Relaxed surfaces of Y4Ir2Cl (R-3m)

Miller indices refer to the conventional cell with roughly a = 3.9 Å, c = 40.0 Å. A slab's termination, or an adsorbate's site, needn't be the most stable one. Unless it was free, the lattice is the bulk crystal's, which may come from another functional.

A (0001) slab (1 Cl, 2 Ir and 4 Y atoms), relaxed in RPBE:
7
Lattice="4.0519 0 0 -2.026 3.5091 0 0 0 25.3344" pbc="T T F"
Y 0 0 7.509
Ir 0 2.339 8.919
Y 2.026 1.17 10.406
Cl 0 0 12.667
Y 0 2.339 14.928
Ir 2.026 1.17 16.415
Y 0 0 17.826

A (0001) slab with N added as an adsorbate (3 Cl, 6 Ir, 1 N and 12 Y atoms), relaxed in RPBE with the first 12 atoms held:
22
Lattice="0 7.0182 0 -6.0779 3.5091 0 0 0 25.3344" pbc="T T F"
Y 0 0 6.259
Y -2.026 3.509 6.259
Y -4.052 7.018 6.259
Ir -4.052 2.339 7.669
Ir 0 2.339 7.669
Ir -2.026 5.848 7.669
Y -2.026 1.17 9.156
Y -4.052 4.679 9.156
Y 0 4.679 9.156
Cl 0 0 11.417
Cl -2.026 3.509 11.417
Cl -4.052 7.018 11.417
Y -2.026 5.848 13.261
Y -4.052 2.339 14.038
Y 0 2.339 14.14
Ir -3.627 4.937 15.282
Ir -0.436 4.918 15.282
Ir -2.015 7.69 15.282
Y -2.218 3.092 16.932
Y -5.621 3.552 16.932
Y -4.317 7.393 16.932
N -4.052 2.339 17.803

A (0001) slab with N added as an adsorbate (3 Cl, 6 Ir, 1 N and 12 Y atoms), relaxed in RPBE with the first 12 atoms held:
22
Lattice="0 7.0182 0 -6.0779 3.5091 0 0 0 25.3344" pbc="T T F"
Y 0 0 6.259
Y -2.026 3.509 6.259
Y -4.052 7.018 6.259
Ir -4.052 2.339 7.669
Ir 0 2.339 7.669
Ir -2.026 5.848 7.669
Y -2.026 1.17 9.156
Y -4.052 4.679 9.156
Y 0 4.679 9.156
Cl 0 0 11.417
Cl -2.026 3.509 11.417
Cl -4.052 7.018 11.417
Y 0 2.287 13.715
Y -4.007 2.365 13.715
Y -2.071 5.874 13.715
Ir 0 4.679 14.994
Ir -2.026 1.17 15.285
Ir -4.052 4.679 15.285
Y -1.879 3.594 16.767
Y 0 6.848 16.767
Y -4.199 7.103 16.767
N 0 4.679 17.316

A (0001) slab (3 Cl, 6 Ir and 12 Y atoms), relaxed in RPBE with the first 12 atoms held:
21
Lattice="0 7.0182 0 -6.0779 3.5091 0 0 0 25.3344" pbc="T T F"
Y 0 0 6.259
Y -2.026 3.509 6.259
Y -4.052 7.018 6.259
Ir -4.052 2.339 7.669
Ir 0 2.339 7.669
Ir -2.026 5.848 7.669
Y -2.026 1.17 9.156
Y -4.052 4.679 9.156
Y 0 4.679 9.156
Cl 0 0 11.417
Cl -2.026 3.509 11.417
Cl -4.052 7.018 11.417
Y -2.026 5.848 13.314
Y -4.052 2.339 13.918
Y 0 2.339 13.917
Ir -3.768 4.844 15.236
Ir -0.285 4.842 15.236
Ir -2.024 7.859 15.236
Y -2.028 3.234 16.664
Y -5.838 3.645 16.664
Y -4.29 7.157 16.664
